Relaxed crystal structures

Ti8Al23 (P-4m2), no spin, relaxed in r2SCAN:
{"group": "P-4m2", "cell": {"a": 7.645, "c": 8.529}, "sites": [["Al", "1b", 0.5, 0.5, 0], ["Al", "2g", 0, 0.5, -0.0012], ["Al", "4h", 0.2491, 0.2491, 0], ["Al", "1d", 0, 0, 0.5], ["Al", "1c", 0.5, 0.5, 0.5], ["Al", "2g", 0, 0.5, 0.4972], ["Al", "4i", 0.2494, 0.2494, 0.5], ["Ti", "4j", 0.2504, 0, 0.249], ["Ti", "4k", 0.2489, 0.5, 0.2504], ["Al", "4j", 0.2491, 0, 0.755], ["Al", "4k", 0.2503, 0.5, 0.7501]]}

Ti2Al5Ge (Cmmm), relaxed in r2SCAN:
{"group": "Cmmm", "cell": {"a": 8.656, "b": 5.362, "c": 5.363}, "sites": [["Ge", "2a", 0, 0, 0], ["Ti", "2b", 0.5, 0, 0], ["Al", "2c", 0.5, 0, 0.5], ["Ti", "2d", 0, 0, 0.5], ["Al", "8m", 0.25, 0.25, 0.2515]]}

Ti3Al6Ge (Cmmm), relaxed in PBEsol:
{"group": "Cmmm", "cell": {"a": 3.766, "b": 21.771, "c": 3.822}, "sites": [["Ge", "2a", 0, 0, 0], ["Ti", "2c", 0.5, 0, 0.5], ["Al", "4i", 0, 0.3978, 0], ["Al", "4j", 0, 0.1028, 0.5], ["Ti", "4i", 0, 0.199, 0], ["Al", "4j", 0, 0.2951, 0.5]]}

Ti2Al5Ge (Cmmm), relaxed in PBEsol:
{"group": "Cmmm", "cell": {"a": 8.641, "b": 5.347, "c": 5.348}, "sites": [["Ge", "2a", 0, 0, 0], ["Ti", "2b", 0.5, 0, 0], ["Al", "2c", 0.5, 0, 0.5], ["Ti", "2d", 0, 0, 0.5], ["Al", "8m", 0.25, 0.25, 0.2512]]}

Zr2Al5Ge (Cmmm), relaxed in PBEsol:
{"group": "Cmmm", "cell": {"a": 9.029, "b": 5.506, "c": 5.509}, "sites": [["Ge", "2a", 0, 0, 0], ["Zr", "2b", 0.5, 0, 0], ["Al", "2c", 0.5, 0, 0.5], ["Zr", "2d", 0, 0, 0.5], ["Al", "8m", 0.25, 0.25, 0.2514]]}

Zr5Al13Ge2 (C2/m), relaxed in r2SCAN:
{"group": "C2/m", "cell": {"a": 12.393, "b": 9.066, "c": 8.758, "beta": 135.08}, "sites": [["Al", "2a", 0, 0, 0], ["Ge", "4i", 0.2012, 0, 0.8005], ["Al", "4i", 0.3978, 0, 0.5966], ["Zr", "4i", 0.2977, 0, 0.1915], ["Zr", "4i", 0.9032, 0, 0.5954], ["Zr", "2b", 0, 0.5, 0], ["Al", "8j", 0.0985, 0.25, 0.899], ["Al", "8j", 0.1998, 0.2456, 0.3006], ["Al", "4h", 0, 0.2591, 0.5]]}

Zr3Al6Ge (Cmmm), relaxed in r2SCAN:
{"group": "Cmmm", "cell": {"a": 3.905, "b": 23.261, "c": 3.977}, "sites": [["Ge", "2a", 0, 0, 0], ["Zr", "2c", 0.5, 0, 0.5], ["Al", "4i", 0, 0.3991, 0], ["Al", "4j", 0, 0.1024, 0.5], ["Zr", "4i", 0, 0.1962, 0], ["Al", "4j", 0, 0.2937, 0.5]]}

Zr2Al5Ge (Cmmm), relaxed in r2SCAN:
{"group": "Cmmm", "cell": {"a": 9.071, "b": 5.528, "c": 5.531}, "sites": [["Ge", "2a", 0, 0, 0], ["Zr", "2b", 0.5, 0, 0], ["Al", "2c", 0.5, 0, 0.5], ["Zr", "2d", 0, 0, 0.5], ["Al", "8m", 0.25, 0.25, 0.2518]]}

Zr5Al13Ge2 (I-4), relaxed in r2SCAN:
{"group": "I-4", "cell": {"a": 8.896, "c": 17.404}, "sites": [["Al", "4e", 0, 0, 0.1251], ["Ge", "8g", 0.4004, 0.1993, 0.1165], ["Al", "8g", 0.8003, 0.3992, 0.126], ["Zr", "8g", 0.1051, 0.2981, 0.1205], ["Zr", "8g", 0.3054, 0.9023, 0.1203], ["Zr", "4e", 0, 0, 0.3797], ["Al", "8g", 0.1981, 0.0986, -0.0027], ["Al", "8g", 0.6006, 0.3005, 0.0003], ["Al", "4f", 0, 0.5, 0.0052], ["Al", "8g", 0.1991, 0.1001, 0.2501], ["Al", "8g", 0.9009, 0.2005, 0.2484], ["Al", "2c", 0, 0.5, 0.25], ["Al", "2d", 0, 0.5, 0.75]]}

Zr10Al29 (C2/m), no spin, relaxed in r2SCAN:
{"group": "C2/m", "cell": {"a": 12.617, "b": 17.218, "c": 8.925, "beta": 134.92}, "sites": [["Al", "4i", 0.1974, 0, 0.7997], ["Al", "4i", 0.4048, 0, 0.6058], ["Al", "4i", 0.2934, 0, 0.196], ["Al", "4i", 0.9005, 0, 0.6074], ["Al", "2b", 0, 0.5, 0], ["Al", "4g", 0, 0.2499, 0], ["Al", "8j", 0.2005, 0.2502, 0.8009], ["Al", "8j", 0.4004, 0.2499, 0.6005], ["Zr", "8j", 0.0998, 0.1198, 0.8994], ["Zr", "8j", 0.2993, 0.1178, 0.6993], ["Zr", "4h", 0, 0.382, 0.5], ["Al", "8j", 0.1987, 0.1251, 0.2977], ["Al", "8j", 0.3993, 0.1247, 0.0992], ["Al", "4h", 0, 0.1258, 0.5]]}

Zr5Al13Ge2 (Immm), relaxed in r2SCAN:
{"group": "Immm", "cell": {"a": 19.607, "b": 3.909, "c": 9.068}, "sites": [["Al", "2a", 0, 0, 0], ["Ge", "4e", 0.1992, 0, 0], ["Al", "4e", 0.3996, 0, 0], ["Zr", "4f", 0.1031, 0.5, 0], ["Zr", "4f", 0.2961, 0.5, 0], ["Zr", "2c", 0.5, 0.5, 0], ["Al", "8m", 0.0995, 0, 0.2543], ["Al", "8m", 0.3004, 0, 0.2449], ["Al", "4j", 0.5, 0, 0.2503]]}

Zr5Al13Ge2 (I4/m), relaxed in r2SCAN:
{"group": "I4/m", "cell": {"a": 8.802, "c": 8.907}, "sites": [["Al", "2a", 0, 0, 0], ["Al", "8h", 0.3954, 0.206, 0], ["Zr", "8h", 0.0971, 0.3044, 0], ["Zr", "2b", 0, 0, 0.5], ["Al", "16i", 0.1984, 0.1007, 0.2493], ["Ge", "4d", 0, 0.5, 0.25]]}
